Relaxed structures from a DFT study of Pt on Al's site at the top of the slip by 1/6[11-2] on (111) in Al (Fm-3m)

They can include metastable forms and reference structures, such as a clean host or a free molecule. Learned potentials proposed many of the starting structures, and made any amorphous part.

A guest at one site (Al119Pt), relaxed in r2SCAN with the slip held:
120
Lattice="8.4746 -4.8928 0 0 9.7857 0 -0.5367 1.3211 23.1766" pbc="T T T"
Al 5.65 -1.631 1.103
Al 1.414 0.816 1.103
Al 4.236 0.816 1.102
Al 7.063 0.815 1.104
Al -0.001 3.262 1.101
Al 2.826 3.26 1.104
Al 5.652 3.262 1.102
Al 1.412 5.709 1.104
Al 4.236 5.708 1.104
Al 7.061 5.708 1.104
Al 0 8.155 1.104
Al 2.824 8.154 1.1
Al 4.235 -0.816 3.413
Al 7.064 -0.818 3.41
Al 0.001 1.632 3.411
Al 2.826 1.631 3.429
Al 5.651 1.632 3.414
Al 1.411 4.077 3.413
Al 4.239 4.078 3.413
Al 7.061 4.077 3.412
Al -0.001 6.524 3.407
Al 2.824 6.526 3.41
Al 5.649 6.523 3.407
Al 1.414 8.97 3.412
Al 7.061 -2.453 5.722
Al 2.825 0.002 5.744
Al 5.654 -0.002 5.716
Al 1.413 2.446 5.744
Al 4.24 2.449 5.745
Al 7.065 2.448 5.731
Al -0.004 4.897 5.725
Al 2.825 4.897 5.715
Al 5.652 4.894 5.731
Al 1.406 7.34 5.721
Al 4.238 7.334 5.725
Al -0.003 9.785 5.719
Al 5.635 -1.629 8.034
Al 1.421 0.821 8.042
Al 4.236 0.819 8.027
Al -0.038 3.276 8.017
Al 2.827 3.259 8.026
Al 5.685 3.282 8.036
Al 1.407 5.693 8.034
Al 2.818 8.115 8.017
Al 7.035 0.832 8.052
Al 4.238 5.676 8.052
Al 7.089 5.716 8.059
Al 0.02 8.175 8.06
Pt 2.858 1.65 10.141
Al 4.216 -0.819 10.296
Al 7.052 -0.821 10.341
Al 1.399 4.061 10.295
Al 2.814 6.517 10.341
Al 0.081 1.64 10.374
Al 5.582 1.637 10.366
Al 4.208 4.015 10.366
Al 7.063 4.078 10.379
Al -0.017 6.542 10.355
Al 5.657 6.499 10.355
Al 1.46 9.036 10.373
Al 3.668 0.543 12.598
Al 2.304 2.904 12.597
Al 5.104 -1.916 12.695
Al 7.939 -1.943 12.718
Al 6.524 0.515 12.711
Al 7.947 2.944 12.75
Al 0.893 5.379 12.694
Al 3.708 5.392 12.711
Al 6.523 5.411 12.75
Al 2.287 7.849 12.718
Al 0.83 0.479 12.777
Al 5.154 2.975 12.773
Al 3.702 -1.115 15.016
Al 6.522 -1.118 15.029
Al 2.295 1.325 14.986
Al 5.103 1.315 15.032
Al 7.941 1.316 15.036
Al 0.885 3.764 15.016
Al 3.691 3.762 15.032
Al 2.293 6.208 15.029
Al 5.11 6.219 15.036
Al 7.932 -3.565 15.057
Al 6.53 3.769 15.064
Al 0.878 8.652 15.058
Al 6.521 -2.753 17.349
Al 2.292 -0.305 17.343
Al 5.114 -0.311 17.346
Al 7.942 -0.315 17.34
Al 0.882 2.137 17.342
Al 3.697 2.134 17.344
Al 6.525 2.13 17.345
Al 2.289 4.584 17.346
Al 5.107 4.586 17.345
Al 0.876 7.024 17.349
Al 3.698 7.035 17.339
Al 7.94 4.585 17.359
Al 5.112 -1.942 19.658
Al 7.939 -1.941 19.656
Al 0.876 0.507 19.66
Al 3.701 0.507 19.662
Al 6.527 0.504 19.658
Al 7.938 2.95 19.661
Al 2.289 2.952 19.66
Al 5.113 2.952 19.655
Al 0.875 5.397 19.659
Al 3.7 5.4 19.658
Al 6.523 5.399 19.661
Al 2.288 7.846 19.655
Al 7.938 -3.571 21.968
Al 3.701 -1.126 21.967
Al 6.525 -1.126 21.968
Al 2.289 1.323 21.967
Al 5.114 1.322 21.966
Al 7.938 1.321 21.969
Al 0.876 3.767 21.966
Al 3.701 3.768 21.965
Al 6.526 3.767 21.968
Al 2.288 6.214 21.969
Al 5.112 6.214 21.969
Al 0.875 8.66 21.967

A guest at one site (Al119Pt), relaxed in r2SCAN with the slip held:
120
Lattice="8.4746 -4.8928 0 0 9.7857 0 -0.5367 1.3211 23.1766" pbc="T T T"
Al 5.651 -1.632 1.103
Al 1.412 0.815 1.12
Al 4.237 0.816 1.107
Al 7.062 0.815 1.099
Al -0.001 3.26 1.106
Al 2.826 3.261 1.106
Al 5.649 3.261 1.103
Al 1.412 5.71 1.103
Al 4.237 5.709 1.099
Al 7.063 5.71 1.105
Al 0.002 8.155 1.106
Al 2.822 8.155 1.105
Al 4.238 -0.816 3.408
Al 7.062 -0.814 3.414
Al 0.002 1.63 3.438
Al 2.823 1.63 3.437
Al 5.652 1.63 3.414
Al 1.412 4.078 3.408
Al 4.237 4.079 3.414
Al 7.062 4.078 3.41
Al -0.002 6.523 3.414
Al 2.826 6.522 3.414
Al 5.648 6.522 3.414
Al 1.412 8.973 3.438
Al 7.036 -2.434 5.719
Al 2.813 0.008 5.738
Al 5.629 0.009 5.732
Al 1.414 2.432 5.737
Al 4.264 2.462 5.715
Al 7.079 2.46 5.733
Al 0.001 4.87 5.731
Al 2.822 4.869 5.732
Al 5.67 4.901 5.733
Al 1.41 7.311 5.719
Al 4.219 7.351 5.732
Al 0.017 9.796 5.749
Pt 1.436 0.829 7.947
Al 5.644 -1.632 8.026
Al 4.2 0.816 8.022
Al 7.06 0.817 8.027
Al 0.015 3.225 8.022
Al 2.807 3.228 8.022
Al 5.65 3.262 8.025
Al 1.408 5.704 8.026
Al 4.238 5.705 8.026
Al 7.1 5.705 8.031
Al 0.016 8.19 8.03
Al 2.8 8.186 8.021
Al 4.254 -0.83 10.34
Al 7.077 -0.823 10.32
Al 0.023 1.617 10.298
Al 2.803 1.617 10.313
Al 5.63 1.624 10.324
Al 1.409 4.099 10.34
Al 4.222 4.064 10.323
Al 0 6.548 10.33
Al 2.826 6.542 10.321
Al 5.669 6.512 10.33
Al 1.412 8.996 10.299
Al 7.047 4.069 10.351
Al 5.115 -1.94 12.72
Al 7.939 -1.944 12.712
Al 0.872 0.504 12.682
Al 3.699 0.509 12.716
Al 6.524 0.508 12.709
Al 2.29 2.948 12.716
Al 7.936 2.949 12.73
Al 5.116 2.953 12.717
Al 0.878 5.401 12.72
Al 3.702 5.397 12.709
Al 6.521 5.398 12.73
Al 2.287 7.848 12.713
Al 7.94 -3.572 15.035
Al 3.702 -1.125 15.039
Al 6.528 -1.125 15.033
Al 2.284 1.319 15.033
Al 5.113 1.319 15.034
Al 7.937 1.318 15.039
Al 0.877 3.768 15.039
Al 3.699 3.769 15.034
Al 6.525 3.767 15.044
Al 2.289 6.216 15.033
Al 5.11 6.215 15.039
Al 0.876 8.663 15.036
Al 6.526 -2.756 17.344
Al 2.288 -0.309 17.35
Al 5.114 -0.309 17.347
Al 7.938 -0.311 17.348
Al 0.877 2.136 17.349
Al 3.699 2.136 17.343
Al 6.525 2.135 17.349
Al 2.289 4.584 17.346
Al 5.112 4.583 17.349
Al 7.938 4.583 17.349
Al 0.876 7.029 17.344
Al 3.7 7.029 17.347
Al 5.113 -1.942 19.66
Al 7.938 -1.942 19.658
Al 0.876 0.507 19.66
Al 3.702 0.507 19.658
Al 6.525 0.505 19.662
Al 2.289 2.952 19.656
Al 5.113 2.951 19.661
Al 7.937 2.952 19.659
Al 0.876 5.398 19.661
Al 3.7 5.398 19.661
Al 6.525 5.399 19.66
Al 2.288 7.845 19.659
Al 7.938 -3.572 21.97
Al 3.7 -1.124 21.969
Al 6.524 -1.125 21.968
Al 2.287 1.321 21.969
Al 5.114 1.321 21.971
Al 7.938 1.322 21.971
Al 0.876 3.765 21.97
Al 3.703 3.768 21.969
Al 6.526 3.769 21.97
Al 2.287 6.214 21.971
Al 5.113 6.214 21.97
Al 0.875 8.659 21.968

A guest at one site (Al119Pt), relaxed in r2SCAN with the slip held:
120
Lattice="8.4746 -4.8928 0 0 9.7857 0 -0.5367 1.3211 23.1766" pbc="T T T"
Al 5.649 -1.632 1.106
Al 1.412 0.819 1.132
Al 4.237 0.816 1.103
Al 7.063 0.817 1.106
Al 0.003 3.26 1.132
Al 2.821 3.26 1.133
Al 5.651 3.261 1.106
Al 1.412 5.707 1.103
Al 4.237 5.71 1.107
Al 7.063 5.709 1.102
Al -0.001 8.154 1.106
Al 2.827 8.154 1.105
Al 4.22 -0.802 3.421
Al 7.038 -0.801 3.407
Al 0.016 1.641 3.438
Al 2.808 1.641 3.439
Al 5.629 1.64 3.42
Al 1.413 4.057 3.439
Al 4.261 4.091 3.408
Al 7.08 4.091 3.422
Al 0.003 6.501 3.42
Al 2.822 6.5 3.42
Al 5.67 6.533 3.422
Al 1.413 8.942 3.407
Al 7.1 -2.446 5.718
Al 2.807 0.034 5.716
Al 5.651 0 5.716
Pt 1.406 2.441 5.696
Al 4.2 2.448 5.714
Al 7.062 2.447 5.716
Al 0.02 4.86 5.716
Al 2.808 4.859 5.715
Al 5.65 4.894 5.717
Al 1.413 7.34 5.716
Al 4.237 7.339 5.716
Al 0.019 9.819 5.717
Al 5.67 -1.642 8.011
Al 1.412 0.836 7.986
Al 4.26 0.803 8.021
Al 7.08 0.802 8.009
Al 0.018 3.251 7.985
Al 2.807 3.251 7.984
Al 5.63 3.254 8.01
Al 1.413 5.734 8.02
Al 4.221 5.695 8.01
Al 7.041 5.696 8.023
Al 0.001 8.178 8.011
Al 2.822 8.178 8.01
Al 4.235 -0.819 10.331
Al 7.064 -0.815 10.333
Al 0.005 1.633 10.306
Al 2.823 1.632 10.305
Al 5.648 1.636 10.333
Al 1.413 4.074 10.306
Al 4.234 4.075 10.339
Al 7.064 4.077 10.332
Al -0.004 6.524 10.331
Al 2.829 6.52 10.333
Al 5.65 6.526 10.333
Al 1.413 8.972 10.333
Al 5.113 -1.939 12.722
Al 7.937 -1.945 12.717
Al 0.872 0.507 12.717
Al 3.7 0.509 12.717
Al 6.527 0.506 12.719
Al 2.287 2.952 12.71
Al 5.115 2.95 12.726
Al 7.939 2.951 12.722
Al 0.879 5.396 12.717
Al 3.7 5.401 12.726
Al 6.523 5.397 12.723
Al 2.289 7.846 12.719
Al 7.937 -3.571 15.04
Al 3.7 -1.125 15.038
Al 6.527 -1.126 15.037
Al 2.288 1.323 15.039
Al 5.113 1.321 15.04
Al 7.939 1.32 15.039
Al 0.877 3.766 15.039
Al 3.699 3.767 15.039
Al 6.526 3.767 15.043
Al 2.288 6.214 15.04
Al 5.112 6.215 15.043
Al 0.876 8.661 15.037
Al 2.288 -0.31 17.348
Al 7.939 -0.311 17.347
Al 0.876 2.138 17.349
Al 3.701 2.137 17.349
Al 2.288 4.583 17.347
Al 7.938 4.583 17.35
Al 6.526 -2.756 17.35
Al 5.113 -0.311 17.35
Al 6.525 2.136 17.352
Al 5.113 4.582 17.351
Al 0.875 7.029 17.351
Al 3.7 7.029 17.351
Al 5.113 -1.941 19.663
Al 7.938 -1.941 19.663
Al 0.875 0.505 19.661
Al 3.7 0.506 19.663
Al 6.524 0.506 19.661
Al 2.287 2.952 19.662
Al 5.113 2.952 19.664
Al 7.939 2.953 19.664
Al 0.875 5.396 19.663
Al 3.702 5.399 19.662
Al 6.526 5.4 19.663
Al 2.287 7.845 19.664
Al 7.94 -3.571 21.974
Al 3.701 -1.125 21.967
Al 6.527 -1.124 21.973
Al 2.286 1.322 21.973
Al 5.114 1.321 21.971
Al 7.937 1.319 21.973
Al 0.875 3.767 21.987
Al 3.699 3.769 21.975
Al 6.526 3.768 21.967
Al 2.289 6.212 21.973
Al 5.112 6.213 21.97
Al 0.876 8.662 21.971

A guest at one site (Al119Pt), relaxed in r2SCAN with the slip held:
120
Lattice="8.4746 -4.8928 0 0 9.7857 0 -0.5367 1.3211 23.1766" pbc="T T T"
Al 5.634 -1.618 1.113
Al 1.43 0.827 1.134
Al 4.22 0.826 1.134
Al 7.043 0.824 1.112
Al 2.825 3.241 1.133
Al -0.021 3.274 1.1
Al 5.671 3.274 1.101
Al 1.415 5.687 1.112
Al 4.234 5.687 1.112
Al 7.081 5.717 1.114
Al 2.825 8.13 1.101
Al 0.016 8.168 1.114
Al 4.219 -0.783 3.405
Al 7.062 -0.815 3.405
Al 0.037 1.631 3.407
Pt 2.825 1.63 3.411
Al 5.613 1.631 3.405
Al 1.431 4.045 3.405
Al 4.219 4.045 3.405
Al 7.062 4.078 3.406
Al 0 6.524 3.405
Al 2.825 6.524 3.405
Al 5.65 6.523 3.405
Al 1.431 9.003 3.407
Al 7.082 -2.454 5.701
Al 2.825 0.02 5.681
Al 5.671 -0.013 5.713
Al 1.429 2.436 5.681
Al 4.22 2.435 5.681
Al 7.044 2.437 5.7
Al 0.017 4.879 5.7
Al 2.824 4.918 5.713
Al 5.633 4.881 5.699
Al 1.416 7.361 5.701
Al 4.234 7.361 5.701
Al -0.022 9.773 5.713
Al 5.65 -1.632 8.016
Al 1.416 0.817 7.99
Al 4.235 0.816 7.991
Al 7.062 0.816 8.016
Al 0.002 3.262 8.017
Al 2.825 3.258 7.991
Al 5.648 3.26 8.018
Al 1.411 5.709 8.016
Al 4.238 5.709 8.016
Al 7.061 5.709 8.016
Al 0 8.154 8.015
Al 2.826 8.156 8.018
Al 4.238 -0.816 10.333
Al 7.061 -0.815 10.335
Al 0.001 1.632 10.331
Al 2.825 1.631 10.322
Al 5.649 1.63 10.334
Al 1.413 4.078 10.333
Al 4.236 4.078 10.333
Al 7.064 4.078 10.335
Al -0.001 6.524 10.339
Al 2.824 6.522 10.335
Al 5.65 6.523 10.339
Al 1.413 8.971 10.333
Al 5.113 -1.94 12.722
Al 7.938 -1.941 12.721
Al 0.874 0.505 12.723
Al 3.699 0.507 12.722
Al 6.526 0.507 12.722
Al 2.288 2.95 12.723
Al 5.113 2.953 12.722
Al 7.938 2.952 12.725
Al 0.876 5.397 12.722
Al 3.702 5.398 12.722
Al 6.525 5.398 12.724
Al 2.288 7.844 12.721
Al 7.938 -3.572 15.042
Al 3.7 -1.125 15.041
Al 6.526 -1.126 15.043
Al 2.288 1.322 15.041
Al 5.114 1.322 15.041
Al 7.937 1.321 15.043
Al 0.876 3.767 15.039
Al 3.701 3.768 15.039
Al 6.526 3.767 15.044
Al 2.288 6.214 15.043
Al 5.112 6.214 15.043
Al 0.875 8.66 15.042
Al 6.526 -2.756 17.353
Al 2.288 -0.311 17.352
Al 5.113 -0.309 17.353
Al 7.937 -0.31 17.352
Al 0.876 2.137 17.353
Al 3.699 2.136 17.353
Al 6.526 2.136 17.354
Al 2.288 4.581 17.353
Al 5.115 4.584 17.352
Al 7.938 4.584 17.353
Al 0.876 7.03 17.354
Al 3.7 7.029 17.355
Al 5.113 -1.941 19.66
Al 7.939 -1.94 19.666
Al 0.878 0.506 19.666
Al 3.698 0.506 19.666
Al 6.526 0.505 19.664
Al 2.288 2.951 19.677
Al 5.112 2.953 19.668
Al 7.938 2.953 19.66
Al 0.875 5.397 19.667
Al 3.702 5.397 19.666
Al 6.525 5.398 19.663
Al 2.288 7.846 19.664
Al 7.939 -3.571 21.971
Al 3.702 -1.126 21.973
Al 6.525 -1.127 21.974
Al 2.288 1.326 21.997
Al 5.112 1.322 21.971
Al 7.939 1.323 21.974
Al 0.88 3.765 21.998
Al 3.696 3.766 21.998
Al 6.526 3.766 21.974
Al 2.288 6.212 21.971
Al 5.112 6.214 21.974
Al 0.874 8.66 21.974

A guest at one site (Al119Pt), relaxed in r2SCAN with the slip held:
120
Lattice="8.4746 -4.8928 0 0 9.7857 0 -0.5367 1.3211 23.1766" pbc="T T T"
Al 5.65 -1.631 1.099
Pt 1.413 0.815 1.104
Al 4.201 0.816 1.098
Al 7.062 0.816 1.098
Al 0.019 3.23 1.099
Al 2.807 3.23 1.098
Al 5.65 3.262 1.099
Al 1.412 5.708 1.099
Al 4.237 5.707 1.099
Al 7.098 5.708 1.099
Al 0.018 8.187 1.099
Al 2.807 8.187 1.099
Al 4.259 -0.828 3.404
Al 7.078 -0.828 3.391
Al 0.017 1.621 3.372
Al 2.808 1.62 3.372
Al 5.631 1.623 3.39
Al 1.412 4.102 3.403
Al 4.221 4.065 3.39
Al 7.04 4.065 3.404
Al 0.003 6.546 3.392
Al 2.822 6.545 3.392
Al 5.669 6.515 3.391
Al 1.413 8.99 3.373
Al 7.063 -2.447 5.71
Al 2.822 0.001 5.685
Al 5.651 0.001 5.708
Al 1.412 2.442 5.685
Al 4.237 2.446 5.711
Al 7.063 2.446 5.707
Al -0.002 4.894 5.708
Al 2.826 4.894 5.708
Al 5.649 4.894 5.707
Al 1.413 7.341 5.71
Al 4.237 7.337 5.708
Al 0.004 9.787 5.684
Al 5.649 -1.631 8.018
Al 1.412 0.816 8.005
Al 4.237 0.814 8.016
Al 7.062 0.815 8.022
Al 0.001 3.262 8.016
Al 2.823 3.262 8.016
Al 5.651 3.262 8.018
Al 1.412 5.707 8.018
Al 4.237 5.708 8.022
Al 7.063 5.707 8.015
Al -0.001 8.156 8.016
Al 2.826 8.155 8.016
Al 4.237 -0.816 10.336
Al 7.062 -0.816 10.336
Al 0.002 1.632 10.335
Al 2.825 1.631 10.334
Al 5.65 1.631 10.337
Al 1.413 4.078 10.336
Al 4.237 4.077 10.336
Al 7.062 4.077 10.337
Al 0 6.524 10.335
Al 2.824 6.523 10.336
Al 5.649 6.523 10.335
Al 1.413 8.972 10.335
Al 5.113 -1.941 12.726
Al 7.939 -1.942 12.723
Al 0.876 0.507 12.724
Al 3.701 0.506 12.723
Al 6.525 0.505 12.726
Al 2.289 2.952 12.722
Al 5.114 2.952 12.727
Al 7.937 2.952 12.725
Al 0.876 5.398 12.726
Al 3.7 5.399 12.726
Al 6.525 5.399 12.725
Al 2.288 7.845 12.724
Al 7.938 -3.572 15.046
Al 3.701 -1.124 15.046
Al 6.524 -1.125 15.045
Al 2.287 1.321 15.045
Al 5.114 1.321 15.047
Al 7.938 1.321 15.046
Al 0.876 3.766 15.045
Al 3.702 3.768 15.045
Al 6.526 3.768 15.046
Al 2.288 6.214 15.047
Al 5.113 6.214 15.046
Al 0.875 8.659 15.044
Al 6.526 -2.755 17.357
Al 2.286 -0.31 17.357
Al 5.114 -0.31 17.355
Al 7.937 -0.311 17.357
Al 0.876 2.136 17.368
Al 3.7 2.138 17.358
Al 6.526 2.137 17.351
Al 2.289 4.582 17.356
Al 5.112 4.582 17.354
Al 7.94 4.583 17.357
Al 0.876 7.031 17.355
Al 3.701 7.029 17.35
Al 5.113 -1.942 19.667
Al 7.942 -1.943 19.691
Al 0.875 0.511 19.691
Al 3.699 0.506 19.665
Al 6.526 0.507 19.667
Al 2.284 2.95 19.692
Al 5.114 2.951 19.667
Al 7.937 2.952 19.666
Al 0.876 5.396 19.664
Al 3.7 5.399 19.667
Al 6.527 5.4 19.664
Al 2.29 7.844 19.667
Al 7.956 -3.56 22.002
Al 3.685 -1.113 21.981
Al 6.504 -1.113 21.968
Al 2.27 1.332 22.002
Al 5.094 1.329 21.98
Al 7.941 1.3 21.98
Al 0.876 3.746 22.001
Al 3.722 3.78 21.969
Al 6.542 3.78 21.982
Al 2.285 6.192 21.98
Al 5.132 6.222 21.981
Al 0.876 8.636 21.969
